Relaxed crystal structures

K2PtBi2 (Cmcm), relaxed in r2SCAN+rVV10:
{"group": "Cmcm", "cell": {"a": 10.395, "b": 7.178, "c": 8.877}, "sites": [["K", "8g", 0.2026, 0.463, 0.25], ["Pt", "4c", 0, 0.0422, 0.25], ["Bi", "8f", 0, 0.7809, 0.0187]]}

Li2Mg2Pt (R-3m), relaxed in r2SCAN+rVV10:
{"group": "R-3m", "cell": {"a": 4.471, "c": 14.45}, "sites": [["Pt", "3a", 0, 0, 0], ["Li", "6c", 0, 0, 0.1887], ["Mg", "6c", 0, 0, 0.388]]}

Li2PtGa2 (R-3m), relaxed in r2SCAN+rVV10:
{"group": "R-3m", "cell": {"a": 4.232, "c": 13.445}, "sites": [["Pt", "3a", 0, 0, 0], ["Li", "6c", 0, 0, 0.199], ["Ga", "6c", 0, 0, 0.3975]]}

Li2PtCd2 (R-3m), relaxed in r2SCAN:
{"group": "R-3m", "cell": {"a": 4.576, "c": 13.923}, "sites": [["Pt", "3a", 0, 0, 0], ["Li", "6c", 0, 0, 0.1937], ["Cd", "6c", 0, 0, 0.3968]]}

Li2PtSi2 (R-3m), relaxed in r2SCAN:
{"group": "R-3m", "cell": {"a": 4.111, "c": 13.132}, "sites": [["Pt", "3a", 0, 0, 0], ["Li", "6c", 0, 0, 0.2], ["Si", "6c", 0, 0, 0.4064]]}

K2Sr2Pt (R-3m), relaxed in r2SCAN+rVV10:
{"group": "R-3m", "cell": {"a": 4.441, "c": 44.395}, "sites": [["Pt", "3a", 0, 0, 0], ["K", "6c", 0, 0, 0.121], ["Sr", "6c", 0, 0, 0.3685]]}

K2Ba2Pt (R-3m), relaxed in r2SCAN:
{"group": "R-3m", "cell": {"a": 4.629, "c": 46.093}, "sites": [["Pt", "3a", 0, 0, 0], ["K", "6c", 0, 0, 0.1236], ["Ba", "6c", 0, 0, 0.369]]}

Rb2Ba2Pt (R-3m), relaxed in r2SCAN+rVV10:
{"group": "R-3m", "cell": {"a": 4.649, "c": 47.558}, "sites": [["Pt", "3a", 0, 0, 0], ["Rb", "6c", 0, 0, 0.1214], ["Ba", "6c", 0, 0, 0.3674]]}

K2Ba2Pt (P-3m1), relaxed in r2SCAN:
{"group": "P-3m1", "cell": {"a": 4.618, "c": 15.498}, "sites": [["Pt", "1a", 0, 0, 0], ["Ba", "2d", "1/3", "2/3", 0.1066], ["K", "2d", "1/3", "2/3", 0.6287]]}

K2Ba2Pt (P63/mmc), relaxed in r2SCAN:
{"group": "P6_3/mmc", "cell": {"a": 4.489, "c": 32.037}, "sites": [["Pt", "2c", "1/3", "2/3", 0.25], ["Ba", "4e", 0, 0, 0.1925], ["K", "4f", "1/3", "2/3", 0.0643]]}

Na2Ba2Pt (P63/mmc), no spin, relaxed in r2SCAN+rVV10:
{"group": "P6_3/mmc", "cell": {"a": 4.318, "c": 26.839}, "sites": [["Pt", "2c", "1/3", "2/3", 0.25], ["Ba", "4e", 0, 0, 0.1801], ["Na", "4f", "1/3", "2/3", 0.0521]]}

K2Ba2Pt (P3m1), relaxed in r2SCAN+rVV10:
{"group": "P3m1", "cell": {"a": 4.511, "c": 31.182}, "sites": [["Pt", "1a", 0, 0, 0], ["Ba", "1b", "1/3", "2/3", 0.054], ["K", "1a", 0, 0, 0.1842], ["K", "1c", "2/3", "1/3", 0.3125], ["Ba", "1b", "1/3", "2/3", 0.4415], ["Pt", "1c", "2/3", "1/3", 0.5], ["Ba", "1b", "1/3", "2/3", 0.5585], ["K", "1c", "2/3", "1/3", 0.6874], ["K", "1a", 0, 0, 0.8158], ["Ba", "1c", "2/3", "1/3", 0.946]]}

K2Ba2Pt (R3m), relaxed in r2SCAN+rVV10:
{"group": "R3m", "cell": {"a": 4.509, "c": 93.477}, "sites": [["Pt", "3a", 0, 0, 0], ["Ba", "3a", 0, 0, 0.3514], ["K", "3a", 0, 0, 0.0613], ["K", "3a", 0, 0, 0.7707], ["Ba", "3a", 0, 0, 0.4804], ["Pt", "3a", 0, 0, 0.8332], ["Ba", "3a", 0, 0, 0.5194], ["K", "3a", 0, 0, 0.2292], ["K", "3a", 0, 0, 0.9387], ["Ba", "3a", 0, 0, 0.6486]]}
